Relaxed structures: Ge/GaP0.625Sb0.375 on GaAs(110)

Each layer is strained to the substrate's lattice, and an alloy is one quasirandom cell.

A superlattice of the two layers (Ga32Ge64P20Sb12), relaxed in r2SCAN:
128
Lattice="7.9917 0 0 0 11.302 0 0 0 32.1221" pbc="T T T"
Ge 3.991 0.039 0.907
Ge 0.006 0.087 0.99
Ge 1.991 4.23 0.97
Ge 6.014 4.227 1.018
Ge 0.01 5.674 0.965
Ge 6.025 9.939 0.969
Ge 1.97 9.954 0.998
Ge 4 5.579 1.181
Ge 4.005 1.484 2.935
Ge 7.99 7.158 2.947
Ge 7.989 1.487 3.008
Ge 1.989 2.886 3.003
Ge 4.003 7.153 3.038
Ge 2.002 8.571 3.015
Ge 5.995 8.586 3.007
Ge 6.009 2.901 3.051
Ge 0.004 0.057 4.997
Ge 3.999 0.076 4.965
Ge 2.005 4.316 4.995
Ge 5.991 4.322 5.033
Ge 0.003 5.732 4.962
Ge 3.997 5.741 5.027
Ge 2.005 9.956 5.027
Ge 5.993 9.958 5.019
Ge 0.005 1.491 6.989
Ge 3.996 1.494 6.979
Ge 1.998 2.91 7.001
Ge 5.999 2.905 7.023
Ge 0.005 7.133 6.985
Ge 3.995 7.136 7.022
Ge 5.994 8.544 7.008
Ge 2.002 8.552 7.029
Ge 0.001 0.084 8.995
Ge 3.998 0.082 8.993
Ge 1.997 4.302 9.019
Ge 5.997 4.306 9.03
Ge 0.003 5.725 8.999
Ge 3.995 5.715 9.001
Ge 1.996 9.972 9.023
Ge 5.998 9.973 8.986
Ge 4 1.476 11.017
Ge 7.987 1.472 11.012
Ge 1.995 2.88 11.022
Ge 5.996 2.897 11.036
Ge 3.998 7.148 10.969
Ge 7.988 7.144 11.002
Ge 1.999 8.556 11.022
Ge 5.992 8.565 10.977
Ge 3.982 5.742 12.948
Ge 0 0.068 13.022
Ge 3.994 0.087 13.046
Ge 2.001 4.324 12.999
Ge 5.986 4.325 13.03
Ge 0.009 5.731 13.009
Ge 2.002 9.963 13.034
Ge 5.987 9.957 12.983
Ge 5.987 8.418 14.876
Ge 0.023 1.459 15.036
Ge 6.002 2.846 15
Ge 1.987 2.89 14.992
Ge 3.973 7.041 14.995
Ge 1.994 8.52 15.024
Ge 3.969 1.454 15.096
Ge 0.012 7.054 15.071
Ga 3.999 5.433 16.825
Ga 0.132 0.07 17.025
P 6.013 4.147 16.958
P 1.985 4.158 16.997
Ga 0.008 5.551 17.027
P 1.96 9.877 16.98
Sb 6.005 9.874 17.023
Ga 3.837 0.03 17.097
Ga 5.995 2.671 18.821
Ga 1.869 8.429 18.834
Sb 3.957 6.909 18.932
P 0.035 1.429 18.97
P 3.949 1.422 19.028
Ga 1.982 2.8 18.99
P 0.084 6.89 19.022
Ga 6.164 8.235 19.007
Ga 0.003 0.254 21.032
P 1.927 4.072 21.03
Sb 6.026 4.109 20.999
Ga 3.807 5.42 21.007
Sb 1.948 9.894 20.995
Sb 6.042 9.891 21
Ga 3.987 0.169 21.06
Ga 0.155 5.642 21.061
Ga 6.161 8.287 23.026
P 0.03 1.419 23.098
P 3.95 1.413 23.105
Ga 1.971 2.781 23.055
P 0.074 6.919 23.096
Sb 3.962 6.929 23.074
Ga 6.004 2.666 23.168
Ga 1.871 8.459 23.173
P 1.964 4.1 25.041
P 6.04 4.096 25.034
P 1.935 9.9 25.033
Ga 3.837 0.012 25.056
Ga 0.117 0.072 25.058
Ga 4.001 5.295 25.061
Ga 0.019 5.51 25.053
Sb 6.015 9.86 25.064
Ga 6.005 2.663 26.894
Ga 1.869 8.45 26.885
P 0.034 1.427 27.013
P 3.947 1.419 27.002
Ga 1.97 2.795 27.032
P 0.077 6.909 27.017
Sb 3.955 6.916 27.061
Ga 6.16 8.267 27.09
Ga 3.993 0.143 29.033
Ga 0.002 0.24 29.071
P 1.923 4.067 29.068
Sb 6.027 4.092 29.06
Ga 3.817 5.404 29.138
Ga 0.136 5.638 29.066
Sb 1.947 9.884 29.051
Sb 6.046 9.883 29.102
P 0.014 1.429 31.142
P 3.979 1.409 31.071
Ga 1.99 2.795 31.107
P 0.04 6.971 31.086
Sb 3.981 7.001 31.155
Ga 6.163 8.407 31.225
Ga 1.852 8.464 31.233
Ga 5.994 2.695 31.25
